Relaxed structures from a DFT study of one Rh atom on free-standing monolayer 1T-PtSe2 with two Se vacancies, one in each face and as close as they can be

They can include metastable forms and reference structures, such as a clean host or a free molecule. Learned potentials proposed many of the starting structures, and made any amorphous part.

A slab (Pt16RhSe30, net moment 1 μB), relaxed in r2SCAN+rVV10:
47
Lattice="14.737 0 0 -7.3685 12.7626 0 0 0 17" pbc="T T F"
Se -0.922 5.88 7.142
Se 2.775 5.886 7.143
Se -2.768 9.075 7.129
Se 0.942 9.086 7.132
Se -4.677 12.264 7.146
Se -0.92 12.281 7.133
Se 0.865 2.637 7.172
Se 4.612 2.709 7.159
Se 8.304 2.702 7.18
Se 6.453 5.89 7.18
Se 10.119 5.881 7.164
Se 4.654 9.126 7.176
Se 8.284 9.093 7.205
Se 2.84 12.287 7.187
Pt 6.479 12.322 7.189
Se 12.054 2.645 7.27
Pt 2.731 1.613 8.426
Pt -2.776 11.209 8.443
Pt 6.43 1.635 8.479
Pt 10.157 1.64 8.521
Pt -2.757 4.824 8.489
Pt 0.915 4.811 8.461
Pt 4.592 4.807 8.49
Pt 8.29 4.823 8.508
Pt -4.604 8.02 8.481
Pt -0.911 8.02 8.454
Pt 2.782 8.028 8.463
Pt 6.467 8.034 8.514
Pt -6.433 11.181 8.503
Pt 0.941 11.218 8.456
Rh -0.939 1.662 8.559
Pt 4.635 11.221 8.558
Se 4.551 0.56 9.778
Se 8.276 0.57 9.799
Se 2.725 3.705 9.784
Se -0.904 3.781 9.815
Se 6.439 3.752 9.83
Se 10.139 3.772 9.837
Se -2.75 6.968 9.789
Se 0.928 6.962 9.779
Se 4.607 6.95 9.8
Se 8.304 6.951 9.838
Se -4.572 10.15 9.811
Se 2.736 10.133 9.817
Se -0.915 10.15 9.767
Se 12.017 0.582 9.871
Se 6.481 10.18 9.857

A slab (Pt16RhSe30, net moment 3 μB), relaxed in r2SCAN+rVV10:
47
Lattice="14.737 0 0 -7.3685 12.7626 0 0 0 17" pbc="T T F"
Se 0.885 2.591 7.143
Se 4.675 2.701 7.148
Se -0.934 5.839 7.138
Se -2.779 9.038 7.136
Se 0.933 9.049 7.14
Se -4.679 12.24 7.136
Se 11.938 2.647 7.173
Se 8.294 2.655 7.222
Se 2.766 5.845 7.182
Se 10.121 5.845 7.199
Se 6.445 5.858 7.22
Se 8.261 9.015 7.166
Se 4.648 9.103 7.21
Se -0.923 12.24 7.181
Se 2.836 12.242 7.211
Pt 2.75 1.589 8.421
Pt 6.436 1.591 8.529
Pt 10.154 1.591 8.55
Pt 13.813 1.576 8.499
Pt 0.902 4.756 8.461
Pt 4.593 4.782 8.528
Pt 8.287 4.787 8.534
Pt 11.976 4.775 8.499
Pt -0.922 7.978 8.454
Pt 2.776 7.994 8.485
Pt 6.453 8.002 8.545
Pt 10.122 7.988 8.497
Pt -2.799 11.169 8.458
Pt 0.941 11.173 8.485
Pt 8.27 11.178 8.486
Pt 4.645 11.193 8.582
Rh 0.909 0.521 9.828
Se 4.535 0.52 9.801
Se 8.292 0.514 9.85
Se -0.912 3.699 9.78
Se 2.717 3.67 9.801
Se -2.745 6.927 9.811
Se 0.906 6.912 9.789
Se 4.591 6.929 9.849
Se -4.626 10.13 9.773
Se -0.932 10.095 9.788
Se 2.739 10.092 9.823
Se 12.044 0.531 9.864
Se 6.436 3.719 9.856
Se 10.141 3.727 9.858
Se 8.296 6.925 9.855
Se 6.484 10.17 9.856

A slab (Pt16RhSe30, net moment 3 μB), relaxed in r2SCAN+rVV10:
47
Lattice="14.737 0 0 -7.3685 12.7626 0 0 0 17" pbc="T T F"
Se -4.256 12.616 6.898
Se 8.163 8.631 6.987
Se -2.732 9.011 7.112
Se -0.837 12.306 7.227
Se 8.315 2.681 7.341
Se 4.692 2.784 7.309
Se 10.135 5.736 7.285
Se -0.936 5.801 7.306
Se 0.923 9.045 7.285
Pt -5.779 10.842 7.298
Se 0.821 2.576 7.399
Se 12.005 2.607 7.441
Se 2.743 5.828 7.364
Se 6.405 5.847 7.372
Se 4.557 9.109 7.386
Se 2.796 12.237 7.396
Rh 6.933 11.933 8.198
Pt 10.113 7.926 8.448
Pt -2.73 11.23 8.398
Pt 2.795 1.669 8.539
Pt 6.45 1.625 8.629
Pt -0.944 7.973 8.56
Pt 6.42 8.017 8.644
Pt 0.894 11.179 8.622
Pt 10.139 1.594 8.716
Pt 0.875 4.754 8.672
Pt 4.577 4.803 8.728
Pt 8.278 4.79 8.668
Pt 11.97 4.761 8.674
Pt 2.721 7.983 8.666
Pt 13.764 1.525 8.797
Pt 4.501 11.151 8.825
Se -4.766 10.224 9.397
Se 6.526 10.277 9.841
Se 4.57 0.513 9.853
Se -2.8 6.972 9.886
Se 8.315 6.964 9.914
Se -1.024 10.103 9.856
Se 8.254 0.529 9.976
Se 2.696 3.666 10.008
Se 6.441 3.73 10.024
Se 10.114 3.74 10.023
Se 0.85 6.921 9.963
Se 4.577 6.977 10.031
Se 11.942 0.511 10.102
Se -0.931 3.783 10.063
Se 2.578 10.041 10.06

A slab (Pt16RhSe30, net moment 3 μB), relaxed in r2SCAN+rVV10:
47
Lattice="14.737 0 0 -7.3685 12.7626 0 0 0 17" pbc="T T F"
Se 8.275 8.823 7.019
Se 0.839 2.649 7.249
Se 4.615 2.67 7.194
Se 8.273 2.67 7.209
Se 11.898 2.768 7.189
Se 6.426 5.793 7.183
Se -0.922 5.896 7.164
Se 2.784 5.855 7.175
Se 10.083 5.856 7.162
Se -2.74 9.063 7.161
Se 0.95 9.072 7.161
Se 4.638 9.135 7.244
Se -4.634 12.185 7.222
Se -0.907 12.269 7.177
Se 2.885 12.245 7.271
Pt 2.699 1.567 8.474
Pt 6.419 1.603 8.54
Pt 10.159 1.626 8.545
Pt 0.917 4.833 8.506
Pt 4.575 4.764 8.54
Pt 8.273 4.786 8.532
Pt -2.789 4.869 8.508
Pt -4.596 7.986 8.486
Pt -0.897 8.016 8.494
Pt 2.782 8.002 8.497
Pt 6.457 7.967 8.489
Pt -6.149 10.74 8.481
Pt -2.72 11.176 8.518
Pt 0.956 11.201 8.495
Pt -1.039 1.89 8.609
Pt 4.602 11.153 8.712
Rh 6.907 12.361 8.842
Se 4.543 0.537 9.836
Se 8.296 0.55 9.846
Se 2.708 3.679 9.828
Se 4.609 6.922 9.835
Se 8.297 6.92 9.83
Se -2.737 6.987 9.845
Se 0.934 6.96 9.826
Se -0.865 10.122 9.832
Se 6.43 3.724 9.877
Se 10.13 3.767 9.863
Se -0.942 3.992 9.917
Se 2.675 10.065 9.882
Se 12.013 0.571 9.981
Se -4.352 9.999 9.977
Se 6.506 10.072 9.96

A slab (Pt16RhSe30, net moment 3 μB), relaxed in r2SCAN+rVV10:
47
Lattice="14.737 0 0 -7.3685 12.7626 0 0 0 17" pbc="T T F"
Se -4.263 12.603 6.864
Se 8.128 8.578 6.953
Pt -5.8 10.797 7.037
Se -2.775 9.041 7.159
Se 4.685 2.786 7.342
Se -0.959 5.837 7.32
Se 0.922 9.07 7.306
Se -0.829 12.306 7.29
Se 0.806 2.57 7.358
Se 11.981 2.644 7.449
Se 8.313 2.678 7.397
Se 2.742 5.844 7.393
Se 6.383 5.791 7.4
Se 10.116 5.773 7.352
Se 4.593 9.133 7.388
Se 2.838 12.27 7.427
Pt -2.756 11.261 8.423
Pt 2.709 1.609 8.535
Pt 10.06 7.964 8.488
Pt -0.954 8.003 8.584
Pt 6.43 1.625 8.685
Pt 0.861 4.749 8.653
Pt 8.268 4.787 8.718
Pt 11.955 4.802 8.71
Pt 2.735 8.008 8.673
Pt 6.415 8.001 8.656
Pt 0.927 11.197 8.662
Pt 13.815 1.512 8.792
Pt 10.168 1.607 8.774
Pt 4.557 4.803 8.775
Pt 4.617 11.2 8.816
Rh 7.741 12.047 9.045
Se -4.953 10.412 9.253
Se 4.522 0.524 9.878
Se -2.829 7.028 9.915
Se -1.031 10.14 9.876
Se 6.524 10.243 9.929
Se 8.269 0.542 10.024
Se 2.655 3.625 9.996
Se -0.932 3.707 10.004
Se 0.855 6.929 9.963
Se 8.284 6.968 9.95
Se 2.7 10.092 10.02
Se 12.01 0.525 10.136
Se 6.424 3.728 10.063
Se 10.121 3.756 10.071
Se 4.571 6.99 10.055

A slab (Pt16RhSe30, net moment 3 μB), relaxed in r2SCAN+rVV10:
47
Lattice="14.737 0 0 -7.3685 12.7626 0 0 0 17" pbc="T T F"
Se 0.873 2.648 7.02
Se 8.259 8.771 7.023
Se -4.601 12.166 7.041
Se 4.689 2.718 7.12
Se 11.757 2.816 7.085
Se -0.953 5.877 7.139
Se 0.935 9.06 7.124
Se 8.248 2.674 7.176
Se 6.409 5.813 7.168
Se 2.75 5.856 7.156
Se 10.061 5.867 7.156
Se -2.767 9.041 7.17
Se 4.637 9.1 7.164
Se -0.924 12.236 7.167
Se 2.834 12.26 7.173
Rh 0.584 0.204 8.159
Pt 2.782 1.594 8.289
Pt 13.626 1.851 8.394
Pt 6.422 1.595 8.505
Pt 10.099 1.625 8.495
Pt 0.887 4.782 8.457
Pt 4.564 4.775 8.505
Pt 8.249 4.788 8.507
Pt 11.921 4.854 8.494
Pt 6.424 7.946 8.482
Pt -0.907 7.995 8.469
Pt 2.777 8.008 8.462
Pt 10.124 7.977 8.514
Pt 8.514 10.699 8.519
Pt -2.753 11.158 8.511
Pt 0.961 11.186 8.462
Pt 4.669 11.211 8.526
Se 2.696 3.627 9.73
Se 8.281 0.52 9.827
Se 4.513 0.553 9.756
Se 12.03 0.601 9.752
Se 6.411 3.717 9.84
Se -0.972 3.848 9.814
Se 10.097 3.75 9.837
Se 0.925 6.937 9.792
Se 4.572 6.923 9.824
Se 8.264 6.907 9.84
Se -2.739 6.963 9.839
Se -0.856 10.098 9.819
Se 2.755 10.104 9.808
Se 6.507 10.107 9.779
Se -4.405 10.011 9.98

A slab (Pt16RhSe30, net moment 3 μB), relaxed in r2SCAN+rVV10:
47
Lattice="14.737 0 0 -7.3685 12.7626 0 0 0 17" pbc="T T F"
Se 11.773 2.758 7.019
Se 0.862 2.659 7.222
Se 4.615 2.664 7.193
Se 8.225 2.671 7.182
Se 2.798 5.845 7.177
Se 6.444 5.832 7.209
Se 10.109 5.807 7.162
Se -0.895 5.861 7.161
Se 8.34 8.921 7.188
Se -2.728 9.018 7.165
Se 0.958 9.051 7.161
Se -4.659 12.167 7.249
Se -0.912 12.247 7.176
Se 2.856 12.214 7.244
Se 4.673 9.141 7.272
Pt 2.702 1.556 8.474
Pt 6.409 1.582 8.539
Pt 10.124 1.611 8.488
Pt -1.147 2.069 8.481
Pt -2.755 4.792 8.487
Pt 0.945 4.821 8.518
Pt 4.593 4.76 8.539
Pt 8.276 4.774 8.532
Pt -4.551 7.915 8.509
Pt -0.88 7.98 8.494
Pt 2.805 7.992 8.496
Pt 6.483 7.987 8.545
Pt -2.729 11.143 8.507
Pt 0.948 11.173 8.497
Pt -6.255 10.918 8.606
Pt 4.586 11.173 8.713
Rh 6.786 12.565 8.842
Se 4.536 0.508 9.828
Se 8.295 0.532 9.834
Se 2.732 3.667 9.836
Se 10.136 3.727 9.83
Se -2.691 6.901 9.846
Se 4.619 6.911 9.846
Se 0.96 6.954 9.832
Se -0.878 10.093 9.827
Se 6.435 3.709 9.877
Se 8.322 6.891 9.864
Se -4.388 9.953 9.918
Se 2.681 10.049 9.881
Se 11.971 0.6 9.96
Se -0.891 3.995 9.976
Se 6.496 10.122 9.981
